Relaxed structures: amorphous Cu50Y50

A learned potential made each cell by melting and quenching, and DFT then relaxed it at 0 K.

A cell of the glass, with its volume free (Cu50Y50), relaxed in r2SCAN:
100
Lattice="12.9673 0 0 0 12.9673 0 0 0 12.9673" pbc="T T T"
Cu 2.482 2.755 0.044
Y 5.805 3.604 0.03
Y 12.076 6.512 0.045
Cu 0.169 9.502 0.139
Y 7.313 0.721 0.236
Cu 1.276 4.862 0.341
Y 8.805 7.141 0.261
Cu 4.381 1.141 0.447
Cu 3.578 5.003 0.852
Y 5.567 7.059 1.169
Cu 4.545 9.689 1.273
Y 12.503 12.024 1.262
Cu 2.152 0.476 1.449
Y 7.489 10.315 1.378
Cu 10.07 1.077 1.538
Y 12.682 2.541 1.635
Cu 7.636 5.069 1.912
Cu 8.293 2.711 2.156
Cu 0.327 7.69 2.306
Cu 9.838 11.761 2.384
Cu 5.973 2.054 2.466
Y 10.796 9.102 2.535
Y 2.055 9.884 2.506
Cu 0.382 5.18 2.601
Y 4.646 12.474 2.734
Y 3.21 2.802 2.844
Cu 5.217 4.731 2.791
Y 10.549 5.352 2.928
Y 2.824 6.493 3.101
Cu 11.379 0.685 3.671
Cu 10.151 2.727 3.714
Y 8.147 0.325 3.885
Y 8.089 7.443 4.03
Y 1.16 12.934 3.994
Y 5.205 9.319 4.188
Cu 8.468 10.371 4.183
Cu 12.893 9.516 4.325
Cu 5.461 6.527 4.4
Y 7.25 3.749 4.55
Cu 5.282 1.514 4.82
Y 12.932 3.356 4.937
Y 0.107 6.868 5.203
Cu 10.612 8.349 5.254
Y 11.068 11.318 5.425
Cu 2.493 2.102 5.532
Cu 3.473 12.654 5.547
Cu 3.352 7.566 5.618
Y 4.029 4.752 5.906
Y 2.137 10.091 5.954
Cu 6.987 6.101 6.295
Y 6.074 11.878 6.289
Y 10.243 1.833 6.448
Y 9.979 5.562 6.415
Cu 7.263 1.489 6.591
Cu 12.428 8.987 6.93
Y 8.515 9.499 6.939
Cu 8.773 12.485 7.077
Y 1.007 0.274 7.32
Y 4.368 1.738 7.478
Y 5.429 7.997 7.69
Cu 10.57 7.866 8.017
Cu 11.482 3.791 8.119
Y 1.349 3.853 8.106
Y 7.256 3.915 8.079
Cu 12.409 6.128 8.117
Y 2.014 7.37 8.191
Cu 11.114 12.673 8.178
Cu 8.203 6.934 8.298
Cu 0.771 10.408 8.405
Cu 10.994 10.347 8.517
Cu 4.487 5.303 8.596
Cu 12.394 1.73 8.882
Cu 6.709 10.553 8.943
Y 3.718 11.201 8.862
Cu 9.084 11.719 9.37
Y 6.658 0.454 9.543
Y 9.816 1.696 9.933
Cu 5.251 3.274 9.946
Y 10.166 5.536 9.971
Cu 3.941 7.517 10.172
Y 12.355 8.567 10.196
Y 8.867 9.006 10.328
Cu 2.203 9.395 10.321
Cu 0.614 6.014 10.472
Y 12.826 12.16 10.451
Y 6.567 6.144 10.61
Y 3.168 1.304 10.688
Cu 7.578 3.225 10.819
Y 3.15 4.914 10.989
Y 12.859 3.384 11.187
Cu 7.435 11.41 11.286
Y 5.433 9.494 11.434
Cu 5.164 12.367 11.774
Y 9.908 11.814 12.273
Cu 0.906 0.912 12.431
Cu 11.371 1.241 12.37
Y 2.678 11.348 12.538
Cu 10.776 9.163 12.594
Y 2.334 7.758 12.674
Y 9.514 3.597 12.874

A cell of the glass, with its volume free (Cu50Y50), relaxed in r2SCAN:
100
Lattice="12.9633 0 0 0 12.9633 0 0 0 12.9633" pbc="T T T"
Cu 12.732 4.063 0.044
Y 2.435 2.695 0.087
Y 10.051 2.931 0.088
Cu 6.009 0.837 0.254
Cu 12.634 1.461 0.328
Cu 3.802 5.099 0.361
Cu 3.718 0.259 0.792
Y 8.562 5.987 0.916
Cu 10.24 10.634 0.985
Y 3.09 7.976 1.122
Y 12.945 10.02 1.124
Y 6.753 8.65 1.341
Cu 8.195 1.13 1.412
Cu 1.519 5.396 1.481
Cu 5.762 5.864 1.628
Y 11.818 6.412 1.61
Cu 2.688 11.113 1.587
Cu 0.756 12.85 1.752
Cu 4.68 2.222 1.893
Cu 9.815 8.438 1.945
Y 10.921 0.148 2.343
Cu 10.077 4.318 2.583
Cu 0.974 7.711 2.701
Y 12.863 3.166 2.765
Y 5.847 12.66 2.801
Y 7.068 3.387 2.916
Cu 4.791 10.046 2.903
Y 3.565 4.412 3.215
Y 8.71 10.58 3.294
Y 2.59 0.646 3.554
Cu 8.481 0.517 3.756
Cu 0.077 11.814 3.887
Y 5.121 7.327 4.057
Y 2.292 9.841 4.139
Cu 11.244 5.609 4.387
Y 11.649 9.057 4.43
Cu 4.816 2.175 4.478
Y 8.711 6.913 4.58
Y 9.725 2.99 4.933
Y 1.085 6.155 4.898
Cu 1.713 3.079 5.017
Cu 4.228 11.884 5.167
Cu 12.378 3.882 5.644
Y 6.431 10.167 5.663
Y 12.753 0.996 5.851
Cu 1.805 11.979 5.947
Y 6.709 0.751 5.952
Cu 3.738 3.742 6.119
Y 9.777 12.254 6.08
Cu 3.975 8.931 6.17
Cu 9.228 9.334 6.188
Cu 12.54 11.106 6.226
Y 6.44 4.415 6.361
Cu 6.417 7.417 6.662
Cu 9.086 5.141 7.129
Y 3.698 6.352 7.114
Y 3.557 1.042 7.165
Y 11.559 6.677 7.244
Cu 8.324 2.554 7.37
Cu 3.538 11.039 7.379
Y 1.368 9.043 7.469
Y 1.338 3.763 7.805
Cu 7.911 10.733 7.945
Y 10.88 3.239 8.041
Cu 5.673 12.12 8.148
Cu 6.052 2.111 8.393
Y 10.94 10.222 8.461
Cu 11.116 0.452 8.641
Y 8.527 7.707 8.617
Cu 1.109 6.456 8.671
Y 0.847 12.317 8.81
Y 5.161 9.19 8.914
Cu 5.989 6.316 8.984
Y 8.194 0.327 9.21
Y 4.218 4.056 9.604
Y 7.961 4.176 9.715
Cu 3.368 6.914 9.669
Cu 12.335 8.03 9.743
Cu 2.361 1.723 9.836
Cu 3.485 11.439 9.803
Cu 8.748 10.571 10.223
Cu 6.422 11.233 10.312
Cu 9.938 2.165 10.403
Y 12.768 2.396 10.642
Y 4.859 0.727 10.659
Y 11.044 5.649 10.791
Y 2.021 9.129 10.829
Cu 12.554 10.258 10.972
Cu 7.991 6.652 11.212
Cu 7.107 9.071 11.369
Y 1.554 5.669 11.462
Y 10.913 12.487 11.569
Y 5.267 6.867 11.687
Cu 7.994 1.449 11.828
Y 9.998 8.71 11.874
Y 1.585 12.384 12.046
Cu 12.769 7.857 12.207
Y 6.199 3.596 12.631
Y 4.666 10.756 12.585
Y 7.927 11.713 12.815

A cell of the glass, with its volume free (Cu50Y50), relaxed in r2SCAN:
100
Lattice="12.9775 0 0 0 12.9775 0 0 0 12.9775" pbc="T T T"
Y 9.814 10.706 0.159
Cu 1.231 4.587 0.434
Y 9.663 7.058 0.421
Y 6.373 1.193 0.541
Y 6.073 7.406 0.6
Y 0.966 1.687 0.666
Cu 3.843 9.203 0.66
Cu 11.471 0.189 1.076
Cu 12.357 6.183 1.224
Cu 3.685 1.779 1.283
Cu 6.712 4.164 1.336
Y 3.468 11.924 1.292
Y 12.308 8.978 1.688
Cu 8.591 12.576 1.653
Cu 10.201 4.96 1.983
Y 2.332 6.949 1.965
Cu 6.357 11.534 2.059
Y 9.379 2.353 2.227
Cu 1.974 9.817 2.214
Cu 2.726 3.823 2.255
Cu 0.588 11.991 2.389
Cu 4.75 5.405 2.461
Y 8.242 9.426 2.862
Cu 12.295 1.299 3.144
Y 12.803 4.155 3.075
Y 5.386 2.791 3.449
Y 7.57 5.804 3.365
Y 10.811 11.904 3.496
Cu 4.802 12.952 3.475
Y 4.803 9.505 3.628
Y 2.171 1.135 3.955
Y 10.779 7.008 4.014
Cu 2.775 11.371 4.031
Y 7.521 12.851 4.277
Cu 10.13 4.362 4.398
Cu 5.089 6.734 4.41
Cu 0.701 6.799 4.352
Cu 7.941 3.245 4.634
Y 0.66 9.743 4.82
Cu 2.912 7.811 4.948
Y 2.886 4.906 4.96
Cu 12.868 2.275 5.309
Cu 7.974 7.928 5.304
Cu 7.14 10.238 5.444
Cu 5.887 4.628 5.558
Y 10.146 2.036 5.896
Cu 4.241 2.255 5.929
Cu 1.818 12.099 6.14
Y 10.124 9.545 6.242
Cu 12.457 7.742 6.275
Cu 3.092 9.916 6.251
Cu 9.412 12.264 6.28
Y 4.599 12.297 6.354
Y 12.471 4.89 6.453
Y 8.429 5.475 6.769
Y 12.197 12.61 6.825
Y 6.837 2.099 6.893
Y 5.578 7.976 6.88
Y 1.883 1.985 7.353
Cu 12.92 9.801 7.732
Cu 12.172 2.458 7.838
Y 2.078 7.703 7.813
Y 4.399 4.248 8.004
Cu 8.314 8.142 8.054
Y 7.549 11.113 8.069
Cu 1.596 5.012 8.288
Cu 4.278 9.91 8.346
Cu 4.443 1.271 8.518
Cu 9.616 0.382 8.605
Y 11.396 7.49 8.812
Y 2.01 11.517 8.955
Cu 7.198 3.989 9.054
Y 9.951 3.326 9.307
Cu 12.444 4.633 9.496
Cu 8.807 5.953 9.528
Y 10.913 10.944 9.624
Cu 6.135 9.283 9.744
Cu 5.007 11.767 9.727
Y 6.927 1.085 10.016
Y 6.11 6.393 10.038
Cu 3.289 5.848 10.052
Y 12.536 1.083 10.225
Cu 0.642 9.3 10.267
Cu 5.197 3.278 10.477
Y 1.876 3.507 10.584
Y 8.626 8.579 10.734
Cu 8.309 11.621 10.735
Y 3.642 8.516 10.867
Cu 10.721 5.953 10.964
Y 3.645 0.809 11.274
Y 0.637 6.653 11.478
Cu 3.019 11.019 11.633
Cu 11.574 8.753 11.72
Y 9.727 0.762 11.929
Y 7.967 4.229 11.918
Y 6.171 10.737 12.284
Y 0.243 11.451 12.405
Y 11.536 3.874 12.513
Y 4.259 4.427 12.81
Cu 1.564 9.082 12.771

A cell of the glass, with its volume free (Cu50Y50), relaxed in r2SCAN:
100
Lattice="12.9454 0 0 0 12.9454 0 0 0 12.9454" pbc="T T T"
Cu 3.723 5.072 0.072
Cu 3.488 7.728 0.18
Y 10.328 9.574 0.256
Y 6.035 0.205 0.353
Y 5.616 9.657 0.419
Cu 3.52 1.712 0.694
Cu 12.318 4.89 0.835
Cu 12.252 7.495 0.903
Cu 3.596 11.978 1.09
Cu 9.801 6.815 1.269
Cu 8.104 11.21 1.316
Y 0.811 12.872 1.289
Y 9.615 3.87 1.39
Cu 11.502 1.727 1.473
Cu 11.029 12.053 1.519
Y 5.783 3.383 1.665
Cu 2.959 3.799 2.093
Y 1.818 6.541 2.295
Y 5.138 6.576 2.25
Y 8.594 0.653 2.759
Y 12.535 9.78 2.815
Cu 7.892 5.647 2.855
Y 8.171 8.47 2.868
Y 3.031 10.062 3.124
Cu 9.716 10.843 3.174
Y 3.279 0.951 3.421
Y 0.372 3.158 3.354
Y 11.5 6.273 3.404
Cu 6.001 1.46 3.673
Y 6.192 11.493 3.703
Cu 10.385 2.563 3.795
Cu 5.431 8.784 3.85
Cu 1.124 12.224 4.112
Y 11.449 12.914 4.262
Cu 0.827 8.004 4.541
Y 7.54 3.458 4.788
Y 4.022 4.174 4.843
Cu 6.272 6.335 4.821
Cu 1.387 5.568 4.877
Cu 8.526 11.349 5.221
Cu 4.415 10.529 5.631
Y 8.984 6.217 5.688
Y 3.505 7.668 5.683
Y 10.572 9.528 5.729
Cu 2.818 12.469 5.943
Y 11.098 3.582 6.215
Y 1.007 10.297 6.228
Y 6.802 8.902 6.296
Y 5.315 0.842 6.377
Cu 0.932 3.777 6.372
Y 8.922 0.741 6.577
Cu 2.861 2.269 6.626
Y 0.412 0.957 6.781
Y 12.58 6.647 6.762
Cu 6.646 11.511 7.042
Cu 11.213 11.829 7.446
Cu 8.681 3.659 7.464
Cu 8.8 10.725 7.693
Y 6.289 5.479 7.808
Cu 4.745 3.123 7.967
Y 2.75 5.159 7.958
Cu 2.626 0.373 8.313
Cu 6.93 2.284 8.298
Cu 4.54 7.992 8.301
Cu 12.111 9.289 8.3
Y 4.054 10.98 8.388
Cu 10.308 5.173 8.58
Y 9.602 7.812 8.734
Y 1.84 8.34 9.216
Cu 4.863 0.892 9.287
Y 10.882 1.377 9.312
Cu 2.839 2.546 9.324
Y 12.802 4.147 9.475
Cu 12.304 6.975 9.506
Y 0.414 11.587 9.572
Cu 0.809 1.446 9.712
Y 6.703 9.359 9.746
Y 7.418 12.896 9.751
Cu 7.612 6.424 10.123
Y 10.193 10.828 10.061
Y 8.532 3.671 10.313
Cu 2.742 4.536 10.649
Y 4.653 6.666 10.818
Cu 3.836 9.499 10.901
Cu 12.24 8.931 10.992
Y 5.179 3.128 11.101
Cu 5.323 11.504 11.076
Y 2.937 0.027 11.334
Cu 8.536 8.406 11.513
Y 10.659 6.15 11.624
Cu 12.574 0.824 11.702
Y 1.149 6.421 11.922
Cu 7.857 10.938 11.897
Cu 11.35 3.076 12.013
Cu 12.198 11.422 12.191
Y 9.747 0.496 12.442
Y 1.268 3.066 12.623
Cu 7.673 2.485 12.704
Y 1.523 9.75 12.67
Y 7.359 6.14 12.804

A cell of the glass, with its volume free (Cu50Y50), relaxed in r2SCAN:
100
Lattice="12.9488 0 0 0 12.9488 0 0 0 12.9488" pbc="T T T"
Y 11.388 4.343 0.383
Y 12.247 7.783 0.443
Cu 9.227 1.996 0.629
Y 1.672 1.543 0.675
Y 3.154 8.985 0.692
Y 6.676 10.055 0.987
Y 6.333 1.018 1.059
Cu 3.966 3.171 1.234
Y 1.862 5.498 1.16
Y 5.139 6.139 1.301
Y 7.97 4.285 1.524
Cu 11.476 10.492 1.526
Cu 2.499 11.876 1.561
Cu 9.469 9.054 1.717
Y 9.428 12.387 1.838
Cu 12.517 12.6 1.847
Cu 10.097 6.528 2.042
Cu 7.679 7.414 2.314
Cu 0.804 10.385 2.482
Cu 3.775 0.999 2.623
Cu 2.023 3.204 2.935
Cu 8.979 1.961 3.036
Cu 5.28 8.453 3.004
Y 11.963 2.11 3.133
Cu 10.148 4.155 3.213
Y 4.53 11.265 3.423
Y 12.708 5.481 3.603
Y 11.63 8.73 3.61
Cu 6.702 5.717 3.668
Cu 2.857 5.494 3.771
Y 4.883 3.311 3.913
Y 2.316 8.478 3.957
Y 1.495 12.892 4.092
Y 7.841 9.598 4.183
Cu 7.623 3.614 4.363
Y 7.267 0.336 4.51
Y 9.305 6.21 4.771
Y 10.869 12.096 4.867
Cu 0.356 10.398 5.08
Y 4.964 6.777 5.418
Y 9.646 2.599 5.839
Y 1.686 3.571 5.79
Cu 1.81 6.488 5.799
Cu 2.734 10.788 5.83
Cu 12.478 1.498 5.949
Cu 12.149 6.815 5.948
Cu 11.814 4.23 5.955
Y 4.147 0.507 6.3
Cu 6.427 2.489 6.325
Cu 8.476 11.441 6.432
Cu 7.612 7.731 6.54
Y 10.321 9.012 6.597
Cu 4.456 3.939 6.662
Cu 3.516 8.638 6.84
Y 5.797 10.357 7.03
Cu 10.489 0.493 7.371
Cu 1.789 1.422 7.444
Y 0.849 8.648 7.408
Y 0.213 12.067 7.424
Y 7.163 4.954 7.568
Cu 0.433 5.409 7.609
Cu 5.577 7.649 8.072
Y 7.474 0.598 8.196
Y 10.588 5.806 8.163
Cu 2.933 11.364 8.157
Y 3.232 5.978 8.291
Y 12.134 2.539 8.621
Cu 9.214 3.199 8.644
Cu 1.849 3.494 8.909
Y 9.874 11.329 8.907
Y 4.77 2.454 9.096
Y 8.119 8.18 9.223
Cu 4.845 12.395 9.156
Cu 9.869 1.076 9.769
Y 3.798 9.185 9.829
Cu 1.233 10.558 9.755
Y 11.672 8.742 10.041
Y 1.904 0.651 10.095
Cu 8.676 5.395 10.187
Cu 12.195 12.144 10.154
Y 0.472 5.795 10.499
Cu 10.683 3.777 10.646
Y 6.806 10.914 10.628
Y 5.776 5.932 10.712
Cu 6.126 0.63 10.989
Y 7.956 2.873 11.141
Cu 10.722 6.252 11.217
Cu 1.394 8.492 11.212
Cu 0.279 3.056 11.337
Y 3.015 4.024 11.484
Cu 3.232 6.848 11.699
Cu 8.451 0.076 11.898
Cu 5.586 8.479 11.945
Cu 4.263 1.732 12.043
Y 11.339 0.998 12.117
Y 3.969 11.919 12.133
Y 9.905 10.536 12.185
Y 0.505 11.002 12.465
Cu 5.722 3.718 12.633
Y 8.497 7.244 12.579

A cell of the glass, with its volume free (Cu50Y50), relaxed in r2SCAN:
100
Lattice="12.9941 0 0 0 12.9941 0 0 0 12.9941" pbc="T T T"
Cu 7.812 0.442 0.079
Cu 2.168 4.549 0.622
Y 10.321 1.388 0.687
Cu 12.433 10.041 0.665
Cu 4.41 3.03 0.866
Y 7.222 3.508 0.954
Y 0.726 7.209 1.072
Y 5.274 0.327 1.529
Y 12.615 3.835 1.474
Cu 0.187 0.993 1.565
Cu 4.536 10.495 1.731
Cu 7.98 6.216 1.892
Y 10.072 8.268 1.885
Y 1.831 11.212 1.977
Cu 8.478 11.858 1.951
Y 4.013 5.663 2.253
Cu 3.417 8.478 2.625
Y 11.37 11.779 2.73
Y 6.353 8.427 2.833
Cu 12.567 9.169 2.931
Y 2.646 2.361 2.978
Cu 5.572 2.761 3.215
Cu 11.309 1.715 3.345
Cu 1.28 5.081 3.308
Cu 12.165 6.547 3.266
Cu 6.302 11.357 3.256
Y 8.345 1.311 3.516
Y 9.943 4.761 3.543
Cu 0.341 0.334 3.971
Cu 8.66 7.367 4.218
Y 6.595 5.206 4.31
Cu 2.653 12.815 4.343
Y 1.524 7.888 4.473
Y 8.563 10.657 4.547
Cu 0.459 10.824 4.665
Cu 4.461 7.309 4.883
Y 3.886 10.32 4.862
Y 5.316 0.468 5.052
Y 0.091 2.848 5.279
Cu 10.207 2.636 5.411
Cu 12.954 5.715 5.437
Y 11.162 8.41 5.365
Cu 4.979 3.256 5.561
Y 2.811 4.939 5.809
Y 10.826 12.917 5.893
Cu 2.958 1.835 6.01
Cu 6.223 10.905 6.126
Cu 8.588 5.784 6.214
Y 7.061 8.147 6.493
Y 7.743 2.995 6.647
Cu 1.543 9.777 6.668
Y 1.191 12.71 6.742
Cu 12.186 10.581 6.973
Y 10.96 4.768 7.226
Cu 9.543 10.232 7.164
Cu 5.311 1.874 7.581
Cu 9.662 7.569 7.578
Cu 10.119 1.79 7.778
Cu 0.779 4.389 7.768
Y 0.389 7.214 7.936
Y 3.717 8.355 7.905
Y 7.653 12.681 7.92
Y 5.363 5.185 7.994
Y 4.205 12.24 8.176
Cu 6.028 10.017 8.345
Cu 11.22 9.082 8.647
Y 2.939 2.697 8.785
Cu 2.702 5.697 8.946
Y 12.639 1.977 9.054
Cu 6.683 3.045 9.233
Y 10.819 11.977 9.207
Y 8.389 5.55 9.304
Cu 6.261 7.578 9.254
Y 0.98 10.374 9.386
Cu 10.96 6.661 9.492
Y 8.456 9.308 9.748
Cu 1.888 0.163 9.798
Cu 11.117 4.282 10.02
Cu 6.142 11.556 10.238
Cu 4.199 7.062 10.386
Y 9.303 2.153 10.491
Cu 1.836 7.805 10.554
Cu 5.268 9.327 10.63
Y 0.679 5.147 10.943
Cu 8.259 12.39 10.875
Y 5.83 1.32 11.139
Cu 7.238 4.123 11.331
Y 11.857 8.431 11.339
Y 4.238 4.61 11.508
Y 3.595 11.629 11.677
Cu 12.06 2.66 11.786
Y 0.03 12.598 12.033
Cu 1.294 9.757 12.19
Y 2.158 2.011 12.325
Y 6.692 6.86 12.293
Cu 9.108 8.232 12.29
Y 10.023 5.377 12.503
Y 10.019 11.065 12.582
Y 3.664 8.466 12.823
Y 6.775 10.551 12.962
